Relaxed structures from a DFT study of these cases:
- an O vacancy with added H near the interface of amorphous Al2O3 on amorphous InGaZnO4
- an O vacancy near the interface of amorphous Al2O3 on amorphous InGaZnO4

They can include metastable forms and reference structures, such as a clean host or a free molecule. Learned potentials proposed many of the starting structures, and made any amorphous part.

A periodic cell (Al52Ga20HIn20O157Zn20, charge +3), relaxed in r2SCAN:
270
Lattice="11 0 0 0 11 0 0 0 25.6374" pbc="T T T"
O 7.57 9.489 0.235
O 0.267 9.919 0.243
Ga 8.285 3.764 0.321
In 2.569 3.956 0.521
O 5.652 7.173 0.586
Zn 6.967 0.268 0.725
Zn 3.547 0.549 0.696
Ga 5.685 5.308 1.07
O 8.949 5.351 1.073
In 3.559 7.519 1.108
In 9.407 9.097 1.062
O 5.877 3.258 1.176
In 10.94 6.148 1.172
O 1.385 7.729 1.151
O 3.834 5.385 1.359
O 9.085 2.683 1.617
O 3.103 2.205 1.675
Zn 10.99 2.909 1.656
O 3.312 9.854 1.656
O 0.402 0.98 1.751
Zn 1.436 9.651 1.855
O 0.926 4.498 2.189
O 5.812 0.312 2.383
O 8.754 10.634 2.45
O 9.631 7.559 2.543
Ga 5.761 2.148 2.57
O 6.388 5.611 2.85
Zn 8.43 5.838 2.927
Ga 10.33 0.331 3.078
O 4.287 7.736 3.108
Ga 2.846 2.05 3.473
Zn 8.838 2.919 3.51
O 0.361 9.755 3.506
In 4.229 9.921 3.545
O 1.019 6.737 3.749
O 7.13 2.146 3.829
O 4.59 2.741 3.901
Zn 4.965 4.75 3.94
Ga 1.318 4.9 3.991
Ga 10.7 8.005 3.993
In 7.34 10.955 4.126
O 9.358 4.598 4.243
O 2.918 0.437 4.33
O 1.612 3.043 4.348
Zn 2.843 7.155 4.264
In 6.022 7.369 4.297
O 10.075 1.495 4.481
O 5.979 9.44 4.531
O 3.195 5.231 4.59
O 7.92 6.955 4.995
O 2.901 8.864 5.141
Zn 1.531 10.216 5.053
Ga 5.798 2.503 5.463
O 6.187 4.327 5.508
O 8.718 10.076 5.47
Zn 0.155 2.943 5.645
O 10.642 8.174 5.804
In 8.28 5.05 5.937
O 6.691 0.997 5.988
O 0.857 4.923 5.955
O 5.067 6.871 6.146
In 2.829 4.127 6.412
In 9.722 0.566 6.451
O 4.231 2.44 6.586
In 8.629 8.268 6.576
Zn 0.275 6.566 6.739
O 0.74 10.774 6.739
Zn 2.868 0.973 6.933
In 3.844 8.318 6.92
O 9.785 2.645 7.04
O 1.578 2.529 7.145
Zn 5.673 5.422 7.338
O 4.2 10.433 7.279
O 9.373 6.36 7.384
O 1.71 7.699 7.656
In 6.375 10.874 7.667
O 7.438 4.452 7.778
O 7.062 8.884 7.849
Ga 0.77 9.31 7.883
O 4.035 4.57 8.121
O 8.468 0.463 8.188
In 8.118 2.592 8.472
Ga 4.444 2.73 8.534
O 6.114 1.899 8.668
In 0.3 3.117 8.701
O 10.135 9.11 8.767
Zn 8.498 5.597 8.999
O 4.166 8.342 9.016
O 3.345 1.221 9.05
Ga 3.841 10.258 9.167
O 5.991 6.136 9.29
O 1.936 9.866 9.281
O 9.492 3.901 9.577
Zn 2.27 7.673 9.622
In 6.272 8.181 9.641
O 10.888 1.346 9.774
O 5.618 10.419 9.9
Zn 1.638 0.657 9.952
O 1.711 3.919 10.029
In 9.397 10.943 10.018
Ga 4.677 5.272 10.216
O 8.353 7.076 10.294
Ga 10.009 7.944 10.262
O 4.591 3.41 10.399
O 0.549 7.011 10.526
Zn 6.121 1.397 10.566
O 8.088 1.535 10.689
O 3.217 6.367 10.778
Ga 2.929 3.018 11.178
O 9.703 9.414 11.42
In 9.417 2.922 11.491
O 2.305 1.361 11.635
In 1.262 5.325 11.625
O 3.297 9.261 11.594
Zn 7.521 6.25 11.922
O 5.857 8.412 11.904
Ga 4.226 7.414 11.996
Zn 4.948 10.284 12.014
O 5.452 5.85 12.059
O 5.218 1.179 12.22
O 0.13 3.568 12.318
O 8.245 4.496 12.37
O 2.88 4.173 12.611
O 10.208 0.988 12.665
H 8.007 0.998 12.948
Ga 1.025 1.28 12.892
Ga 2.14 9.104 13.008
Ga 9.709 9.04 13.239
O 8.255 7.83 13.304
Zn 4.544 4.651 13.376
O 3.244 7.619 13.547
O 0.465 8.313 13.455
O 0.511 5.606 13.652
Ga 6.601 8.46 13.72
O 7.8 1.428 13.795
Ga 5.936 1.728 13.777
O 1.644 10.706 13.816
O 6.097 3.554 13.983
Al 7.793 4.164 14.012
O 5.929 10.14 13.982
Al 0.095 3.944 14.095
O 0.85 2.302 14.408
In 9.755 1.129 14.73
Al 0.608 6.992 14.661
O 9.362 3.552 14.78
O 9.516 10.023 14.834
O 7.446 5.632 14.969
O 4.153 5.698 15.228
Al 3.686 7.564 15.335
O 5.716 7.654 15.255
O 3.461 9.496 15.286
O 5.071 1.292 15.377
Al 4.96 10.496 15.394
Al 1.971 10.444 15.559
O 2.01 6.815 15.683
O 10.218 7.225 15.704
O 3.061 3.392 15.815
Al 5.818 5.751 15.829
O 0.625 4.213 15.976
Al 2.497 5.076 16.021
Al 1.449 2.493 16.124
Al 8.6 6.529 16.076
O 2.271 0.949 16.34
Al 9.919 8.953 16.29
Al 4.566 2.713 16.444
O 8.211 8.291 16.395
O 0.641 9.584 16.351
O 10.545 1.825 16.575
Al 9.824 3.53 16.666
O 5.726 4.098 16.705
Al 6.559 8.287 16.95
O 5.545 9.772 16.879
O 8.887 5.051 17.067
O 7.971 2.686 17.216
O 6.705 6.394 17.323
O 3.958 7.63 17.308
Al 7.261 4.294 17.57
O 2.516 5.201 17.802
O 2.826 10.165 17.853
O 4.284 1.935 17.992
Al 4.241 9.24 17.971
O 1.547 2.584 18.057
Al 1.111 9.572 18.091
Al 2.646 1.012 18.212
Al 7.813 1.376 18.295
Al 2.758 6.836 18.375
O 10.177 9.085 18.393
O 10.252 3.464 18.487
O 1.382 7.908 18.554
O 6.441 0.47 18.701
Al 10.901 1.773 18.653
Al 1.2 4.291 18.67
O 6.747 8.478 18.733
O 0.868 0.195 18.808
O 9.324 0.783 18.818
O 0.112 5.688 18.831
Al 7.211 6.762 19.135
Al 9.454 5 19.231
O 8.959 6.8 19.238
Al 10.719 7.38 19.226
O 7.491 4.69 19.279
Al 5.053 1.464 19.565
O 4.579 9.276 19.722
Al 9.491 10.214 19.652
Al 6.374 9.894 19.891
O 3.316 0.852 19.969
O 3.477 6.7 19.983
O 5.969 6.336 20.325
O 0.455 1.908 20.436
O 6.063 2.74 20.43
O 1.884 4.228 20.356
O 8.011 10.146 20.53
Al 0.986 0.186 20.719
Al 6.162 4.578 20.8
Al 4.879 7.694 20.838
O 2.034 9.715 20.811
O 5.566 0.307 20.932
O 9.771 4.699 20.947
O 0.103 7.442 20.957
Al 3.73 10.371 21.033
Al 2.961 5.443 21.1
O 10.471 10.315 21.059
Al 1.288 2.983 21.501
O 6.259 8.719 21.486
O 4.391 4.503 21.611
Al 0.056 5.775 21.834
Al 1.643 8.162 21.774
Al 6.617 1.617 21.872
O 3.617 8.32 22.015
O 1.832 6.287 22.162
Al 7.613 9.6 22.188
O 8.278 2.324 22.262
O 7.195 4.841 22.291
Al 8.879 4.195 22.416
O 1.008 0.459 22.518
O 2.678 2.457 22.524
O 0.435 3.987 22.643
O 3.855 10.93 22.803
Al 4.139 3.349 22.943
Al 10.618 10.234 22.88
O 6.989 0.085 23.033
O 9.088 9.075 23.011
O 5.605 2.378 23.135
O 9.774 5.944 23.087
Al 2.458 0.856 23.333
O 0.772 8.845 23.273
O 5.027 6.472 23.421
Al 4.141 7.932 23.649
Al 6.566 5.775 23.684
Al 9.276 7.456 23.79
Al 5.345 10.845 23.785
Al 8.732 1.738 23.897
O 10.019 0.538 24.185
O 9.322 3.551 24.209
O 7.566 7.178 24.187
Al 0.109 3.945 24.35
O 5.36 9.133 24.259
O 4.063 3.489 24.701
O 2.83 8.043 24.784
O 2.14 0.534 24.988
Al 5.725 2.663 25.035
Al 1.044 8.395 25.025
O 6.67 4.618 25.066
O 7.513 1.966 25.189
O 1.002 5.167 25.219
O 10.27 7.663 25.242
Al 6.56 8.239 25.21
O 5.205 0.829 25.266
O 0.594 2.587 25.359
Al 0.439 0.753 25.525

A periodic cell (Al52Ga20HIn20O157Zn20, charge +3), relaxed in r2SCAN:
270
Lattice="11 0 0 0 11 0 0 0 25.6374" pbc="T T T"
O 7.599 9.479 0.225
Ga 8.307 3.779 0.337
O 0.312 9.909 0.25
In 2.607 3.918 0.468
O 5.665 7.123 0.53
Zn 7.009 0.271 0.7
Zn 3.603 0.523 0.679
Ga 5.702 5.271 1.081
O 8.965 5.359 1.092
In 3.572 7.479 1.096
O 1.407 7.714 1.148
In 9.44 9.09 1.073
O 5.909 3.234 1.151
In 10.968 6.138 1.195
O 3.85 5.349 1.312
O 3.139 2.195 1.626
O 9.102 2.672 1.601
O 3.36 9.796 1.579
Zn 0.007 2.897 1.656
O 0.43 0.977 1.753
Zn 1.486 9.633 1.869
O 0.945 4.475 2.182
O 5.822 0.295 2.314
O 8.794 10.628 2.441
Ga 5.788 2.124 2.556
O 9.654 7.551 2.55
O 6.394 5.572 2.852
Zn 8.45 5.833 2.965
Ga 10.372 0.31 3.091
O 4.303 7.687 3.087
Ga 2.852 2.027 3.425
Zn 8.844 2.885 3.506
O 0.396 9.733 3.506
In 4.27 9.877 3.482
O 1.038 6.715 3.727
O 7.151 2.09 3.813
O 4.599 2.697 3.88
Zn 4.985 4.707 3.971
Ga 1.336 4.871 3.982
Ga 10.73 7.991 4.003
In 7.373 10.924 4.125
O 2.909 0.362 4.151
O 1.635 3.003 4.346
O 9.351 4.557 4.254
Zn 2.862 7.125 4.269
In 6.029 7.326 4.308
O 10.092 1.473 4.489
O 6.021 9.395 4.453
O 3.204 5.198 4.579
O 7.929 6.901 4.999
Zn 1.597 10.21 5.049
O 2.947 8.839 5.129
Ga 5.742 2.431 5.482
O 6.176 4.246 5.526
O 8.752 10.049 5.469
Zn 0.136 2.928 5.644
O 10.649 8.134 5.811
O 0.846 4.889 5.915
O 6.618 0.909 5.955
In 8.275 4.991 5.96
O 5.071 6.831 6.146
In 2.804 4.057 6.388
In 9.738 0.541 6.475
O 4.166 2.349 6.578
In 8.639 8.237 6.59
Zn 0.267 6.515 6.74
O 0.78 10.74 6.733
In 3.85 8.282 6.932
O 9.741 2.629 7.04
Zn 2.775 0.924 7.069
O 1.519 2.507 7.163
O 4.158 10.389 7.326
Zn 5.65 5.376 7.361
O 9.375 6.314 7.396
O 1.712 7.655 7.635
In 6.339 10.837 7.682
O 7.427 4.423 7.798
O 7.038 8.836 7.835
Ga 0.759 9.262 7.876
O 3.998 4.514 8.074
O 8.435 0.419 8.164
In 8.093 2.558 8.507
Ga 4.408 2.702 8.534
O 6.072 1.87 8.652
In 0.245 3.072 8.736
O 10.103 9.056 8.722
Zn 8.508 5.544 9.023
O 4.167 8.283 9.033
O 3.32 1.183 9.094
Ga 3.826 10.183 9.225
O 5.953 6.084 9.294
O 1.912 9.795 9.294
O 9.466 3.861 9.644
Zn 2.242 7.589 9.589
In 6.282 8.123 9.643
O 10.888 1.235 9.684
O 5.624 10.382 9.902
Zn 1.621 0.577 10.002
O 1.66 3.9 10.025
In 9.347 10.928 10.019
Ga 9.967 7.911 10.236
Ga 4.675 5.26 10.293
O 8.315 7.025 10.316
O 4.55 3.396 10.399
O 0.5 6.967 10.485
Zn 6.098 1.386 10.565
O 8.057 1.554 10.59
O 3.185 6.358 10.796
Ga 2.882 3.005 11.163
O 9.642 9.381 11.389
In 9.29 2.876 11.609
In 1.179 5.288 11.609
O 3.327 9.312 11.567
O 2.24 1.368 11.652
O 5.857 8.4 11.922
Zn 7.523 6.175 11.99
Ga 4.203 7.431 11.986
Zn 5.017 10.282 12.02
O 5.405 5.855 12.07
O 5.269 1.169 12.251
O 0.052 3.54 12.372
O 8.133 4.422 12.468
O 2.793 4.163 12.59
O 10.136 0.961 12.656
Ga 0.934 1.345 12.893
Ga 2.127 9.163 12.951
Ga 9.684 9.061 13.217
O 8.269 7.784 13.341
Zn 4.434 4.646 13.37
O 0.457 8.36 13.408
O 3.222 7.683 13.535
O 0.494 5.64 13.615
Ga 6.614 8.436 13.719
Ga 6.005 1.766 13.788
O 1.632 10.743 13.783
O 5.995 10.132 13.999
O 7.811 2.02 14.074
O 5.88 3.612 14.064
Al 7.719 3.927 14.114
Al 0.072 3.998 14.158
O 0.744 2.293 14.45
Al 0.632 7.031 14.606
In 9.611 1.167 14.72
O 9.447 10.033 14.82
O 9.415 3.77 14.931
O 7.41 5.534 15.031
O 4.104 5.731 15.226
Al 3.651 7.579 15.321
O 5.704 7.655 15.263
O 3.448 9.529 15.308
Al 4.952 10.497 15.344
O 5.079 1.266 15.37
Al 1.931 10.477 15.512
O 10.233 7.25 15.64
O 1.992 6.858 15.683
O 3.079 3.382 15.811
Al 5.772 5.707 15.805
O 0.752 4.281 15.951
Al 2.479 5.079 16.012
Al 8.659 6.477 15.955
Al 1.434 2.534 16.115
Al 9.88 8.955 16.249
O 2.216 0.962 16.336
O 0.607 9.606 16.322
Al 4.588 2.708 16.389
O 8.195 8.203 16.388
O 10.456 1.862 16.628
Al 9.65 3.507 16.753
O 5.679 4.104 16.75
Al 6.53 8.229 16.92
O 5.548 9.812 16.881
O 8.874 5.156 17.184
O 3.935 7.665 17.295
O 7.933 2.83 17.436
O 6.578 6.371 17.392
Al 7.184 4.456 17.613
H 6.281 10.985 17.694
O 2.516 5.228 17.803
Al 4.189 9.259 17.948
O 2.795 10.209 17.882
O 4.314 1.883 17.951
O 1.542 2.604 18.051
Al 1.064 9.62 18.058
Al 2.609 1.046 18.179
Al 2.721 6.869 18.352
O 10.141 9.159 18.398
O 10.297 3.55 18.505
O 6.502 0.398 18.568
Al 10.865 1.819 18.646
Al 1.17 4.329 18.631
O 1.371 7.976 18.564
O 6.758 8.521 18.7
O 0.802 0.22 18.807
Al 7.708 1.77 18.798
O 0.134 5.776 18.843
O 9.243 0.973 19.002
Al 7.221 6.833 19.136
Al 9.48 5.097 19.205
O 8.96 6.877 19.313
Al 10.716 7.461 19.255
O 7.444 4.789 19.351
Al 5.015 1.41 19.521
Al 9.476 10.329 19.645
O 4.564 9.277 19.702
Al 6.367 9.814 19.936
O 3.302 0.89 19.958
O 3.487 6.719 19.954
O 6.519 2.432 20.113
O 1.886 4.233 20.325
O 0.461 1.928 20.433
O 5.989 6.455 20.358
O 7.991 10.188 20.536
Al 0.964 0.207 20.715
Al 6.259 4.764 20.812
Al 4.835 7.726 20.836
O 2.03 9.742 20.815
O 5.556 0.284 20.852
O 9.791 4.735 20.921
Al 3.002 5.418 21.027
O 0.134 7.47 20.984
Al 3.711 10.395 21.012
O 10.452 10.336 21.071
O 4.498 4.407 21.424
Al 1.296 2.999 21.481
O 6.25 8.74 21.488
Al 6.75 1.526 21.842
Al 0.091 5.789 21.811
Al 1.667 8.174 21.78
O 3.61 8.334 22.025
O 1.885 6.256 22.123
Al 7.645 9.572 22.187
O 8.369 2.303 22.273
O 7.256 4.849 22.297
Al 8.963 4.208 22.418
O 1.024 0.481 22.513
O 2.706 2.487 22.489
O 0.413 3.974 22.631
O 3.874 10.953 22.767
Al 4.211 3.329 22.857
Al 10.645 10.24 22.887
O 6.982 0.045 22.99
O 5.685 2.385 22.985
O 9.114 9.065 23.012
O 9.816 5.945 23.082
Al 2.48 0.882 23.318
O 5.042 6.419 23.316
O 0.801 8.854 23.28
Al 4.158 7.877 23.641
Al 6.59 5.769 23.693
Al 9.303 7.448 23.794
Al 5.35 10.806 23.758
Al 8.82 1.774 23.923
O 10.06 0.531 24.204
O 9.36 3.569 24.232
O 7.581 7.179 24.167
O 5.37 9.096 24.243
Al 0.147 3.95 24.352
O 4.136 3.479 24.614
O 2.843 7.975 24.763
O 2.183 0.535 24.971
Al 5.777 2.657 24.988
O 6.705 4.597 25.047
Al 1.069 8.38 25.031
O 5.231 0.838 25.194
O 7.544 1.951 25.155
O 1.04 5.168 25.215
O 10.291 7.657 25.245
Al 6.585 8.233 25.215
O 0.639 2.583 25.347
Al 0.489 0.74 25.535

A periodic cell (Al52Ga20HIn20O157Zn20, charge +1), relaxed in r2SCAN:
270
Lattice="11 0 0 0 11 0 0 0 25.6374" pbc="T T T"
O 7.617 9.499 0.241
Ga 8.307 3.752 0.335
O 0.3 9.928 0.259
In 2.592 3.954 0.509
O 5.722 7.186 0.641
Zn 6.952 0.264 0.678
Zn 3.587 0.533 0.675
Ga 5.716 5.307 1.102
O 8.991 5.328 1.095
In 3.597 7.515 1.097
O 1.411 7.724 1.139
In 9.442 9.097 1.104
O 5.902 3.236 1.193
In 10.971 6.147 1.169
O 3.861 5.39 1.329
O 3.114 2.2 1.622
O 9.084 2.656 1.631
O 3.379 9.794 1.575
Zn 10.986 2.888 1.658
O 0.424 0.971 1.77
Zn 1.505 9.647 1.854
O 0.944 4.465 2.17
O 5.813 0.285 2.308
Ga 5.833 2.099 2.582
O 9.671 7.522 2.556
O 8.841 10.57 2.554
O 6.421 5.558 2.889
Zn 8.474 5.786 2.962
Ga 10.418 0.3 3.148
O 4.354 7.699 3.098
Ga 2.876 2.007 3.416
Zn 8.863 2.833 3.542
O 0.439 9.706 3.504
In 4.36 9.882 3.454
O 1.099 6.705 3.697
O 7.171 2.036 3.858
O 4.62 2.672 3.887
Zn 5.019 4.681 3.999
Ga 1.364 4.856 3.955
Ga 10.778 7.957 3.984
O 2.957 0.332 4.11
O 1.66 2.981 4.34
O 9.329 4.525 4.271
Zn 2.917 7.111 4.269
In 6.076 7.321 4.33
In 7.483 10.912 4.254
O 6.104 9.388 4.447
O 10.102 1.439 4.551
O 3.224 5.175 4.563
Zn 1.67 10.168 5.002
O 7.955 6.892 5.07
O 3.021 8.817 5.138
Ga 5.71 2.373 5.512
Zn 0.088 2.9 5.614
O 6.169 4.183 5.566
O 8.824 10.089 5.664
O 10.695 8.081 5.784
O 0.825 4.851 5.852
O 6.595 0.869 6.007
In 8.263 4.96 5.986
O 5.091 6.784 6.151
In 2.767 3.991 6.331
O 4.098 2.271 6.554
Zn 0.29 6.461 6.717
In 8.713 8.217 6.671
O 0.908 10.689 6.706
In 9.847 0.51 6.755
In 3.897 8.248 6.947
Zn 2.699 0.862 7.083
O 1.457 2.49 7.135
O 9.669 2.63 7.052
Zn 5.614 5.327 7.396
O 9.427 6.224 7.409
O 4.162 10.345 7.366
O 1.777 7.572 7.589
In 6.344 10.797 7.74
O 7.4 4.42 7.835
O 6.999 8.777 7.829
Ga 0.81 9.176 7.798
O 3.93 4.461 8.025
O 8.381 0.377 8.334
In 8.019 2.532 8.53
Ga 4.32 2.664 8.501
O 10.105 8.88 8.469
O 5.992 1.858 8.616
In 0.204 3.024 8.735
Zn 8.564 5.459 9.034
O 3.247 1.141 9.1
O 4.157 8.246 9.071
O 10.889 0.979 9.176
Ga 3.791 10.143 9.249
O 5.851 6.021 9.333
O 1.879 9.691 9.3
Zn 2.195 7.529 9.561
In 6.258 8.059 9.624
O 9.447 3.776 9.681
O 5.57 10.385 9.945
Zn 1.535 0.499 9.987
O 1.628 3.807 10.031
Ga 9.93 7.854 10.02
O 8.261 6.998 10.228
In 9.349 0.121 10.286
O 4.489 3.342 10.379
Ga 4.595 5.21 10.36
O 0.419 6.862 10.377
Zn 5.95 1.431 10.543
O 7.886 1.658 10.623
O 3.107 6.345 10.816
Ga 2.841 2.899 11.182
O 9.64 9.271 11.231
O 2.099 1.292 11.641
In 1.139 5.233 11.577
O 3.314 9.333 11.612
In 9.12 2.9 11.729
Zn 7.403 6.222 11.916
O 5.838 8.371 11.92
Ga 4.152 7.441 11.976
Zn 5.037 10.286 12.023
O 5.321 5.848 12.085
O 10.124 0.916 12.164
O 5.135 1.203 12.251
O 10.943 3.555 12.339
O 2.796 4.127 12.541
O 8.073 4.546 12.459
Ga 0.758 1.336 12.891
Ga 9.712 8.775 12.994
Ga 2.131 9.169 13.004
O 8.22 7.728 13.269
O 0.488 8.217 13.298
Zn 4.346 4.685 13.452
O 0.577 5.578 13.624
O 3.22 7.672 13.554
Ga 5.962 1.888 13.701
Ga 6.585 8.425 13.713
O 7.823 2.114 13.792
O 1.402 10.68 13.842
O 6.075 10.163 13.973
O 5.869 3.697 14.095
Al 0.044 3.956 14.118
Al 7.725 4.035 14.108
O 0.861 2.372 14.366
H 10.673 10.254 14.415
Al 0.652 6.976 14.6
O 9.768 9.89 14.576
O 9.404 3.846 14.899
O 7.417 5.604 15.027
O 5.713 7.68 15.241
O 3.487 9.609 15.189
O 5.134 1.335 15.32
O 4.124 5.763 15.27
Al 3.681 7.609 15.338
Al 5.032 10.555 15.338
In 8.708 0.949 15.369
Al 1.989 10.523 15.543
O 10.257 7.226 15.646
O 2.001 6.882 15.69
O 3.076 3.441 15.787
Al 5.805 5.756 15.847
O 0.694 4.3 16.001
Al 2.468 5.106 16.044
Al 8.644 6.505 15.997
Al 1.404 2.53 16.092
O 2.289 1.02 16.31
O 8.244 8.306 16.303
Al 9.969 8.911 16.325
O 0.654 9.629 16.329
Al 4.603 2.773 16.365
O 10.617 1.956 16.646
Al 9.867 3.634 16.692
O 5.735 4.149 16.77
O 5.567 9.799 16.832
Al 6.597 8.315 16.928
O 8.921 5.179 17.18
O 8.039 2.826 17.281
O 3.932 7.717 17.287
O 6.664 6.464 17.352
Al 7.273 4.379 17.626
O 2.523 5.268 17.817
O 2.855 10.243 17.804
Al 7.904 1.218 17.926
O 4.353 1.977 17.915
Al 4.268 9.314 17.943
O 1.619 2.647 18.073
Al 1.146 9.655 18.064
Al 2.7 1.117 18.169
O 10.178 9.137 18.349
Al 2.746 6.908 18.363
O 10.351 3.589 18.523
Al 10.924 1.845 18.591
O 1.4 8.013 18.575
O 6.506 0.525 18.663
Al 1.194 4.348 18.669
O 6.785 8.554 18.709
O 0.889 0.242 18.806
O 9.348 0.864 18.821
O 0.152 5.805 18.855
Al 9.486 5.107 19.22
Al 7.228 6.831 19.151
O 7.494 4.811 19.326
O 8.977 6.906 19.307
Al 10.738 7.475 19.26
Al 5.149 1.557 19.484
Al 9.523 10.305 19.622
O 4.604 9.357 19.699
Al 6.421 9.983 19.846
O 3.387 0.956 19.908
O 3.48 6.771 19.963
O 0.485 1.952 20.422
O 6.049 2.838 20.441
O 1.893 4.294 20.362
O 5.975 6.431 20.353
O 8.053 10.173 20.513
Al 1.003 0.238 20.704
Al 6.183 4.663 20.807
Al 4.877 7.787 20.806
O 2.114 9.804 20.838
O 5.612 0.391 20.889
O 9.796 4.777 20.942
O 0.149 7.522 20.983
O 10.509 10.334 21.038
Al 3.792 10.527 20.967
Al 2.975 5.509 21.089
Al 1.31 3.028 21.485
O 6.253 8.806 21.481
O 4.405 4.59 21.63
Al 6.64 1.698 21.836
Al 0.081 5.83 21.829
Al 1.701 8.219 21.787
O 3.635 8.277 22.037
O 1.844 6.319 22.174
Al 7.642 9.643 22.16
O 8.309 2.37 22.252
O 7.226 4.888 22.306
Al 8.917 4.234 22.405
O 1.018 0.507 22.512
O 2.706 2.494 22.512
O 0.43 3.996 22.641
O 3.894 10.973 22.765
Al 4.166 3.398 22.93
Al 10.644 10.264 22.865
O 7.019 0.128 23.01
O 9.108 9.103 22.997
O 5.642 2.44 23.123
O 9.81 5.982 23.096
Al 2.482 0.885 23.315
O 0.806 8.893 23.282
O 5.058 6.463 23.553
Al 6.608 5.782 23.724
Al 4.173 7.927 23.664
Al 5.379 10.852 23.748
Al 9.302 7.492 23.791
Al 8.746 1.753 23.88
O 10.033 0.55 24.179
O 9.336 3.57 24.217
O 7.603 7.194 24.205
Al 0.123 3.943 24.348
O 5.391 9.147 24.265
O 4.086 3.502 24.694
O 2.851 8.053 24.779
O 2.164 0.542 24.969
Al 5.744 2.677 25.029
Al 1.07 8.414 25.029
O 6.706 4.618 25.099
O 5.221 0.843 25.218
O 7.532 1.97 25.179
O 1.024 5.162 25.214
O 10.293 7.686 25.247
Al 6.591 8.248 25.226
O 0.596 2.582 25.361
Al 0.466 0.752 25.529
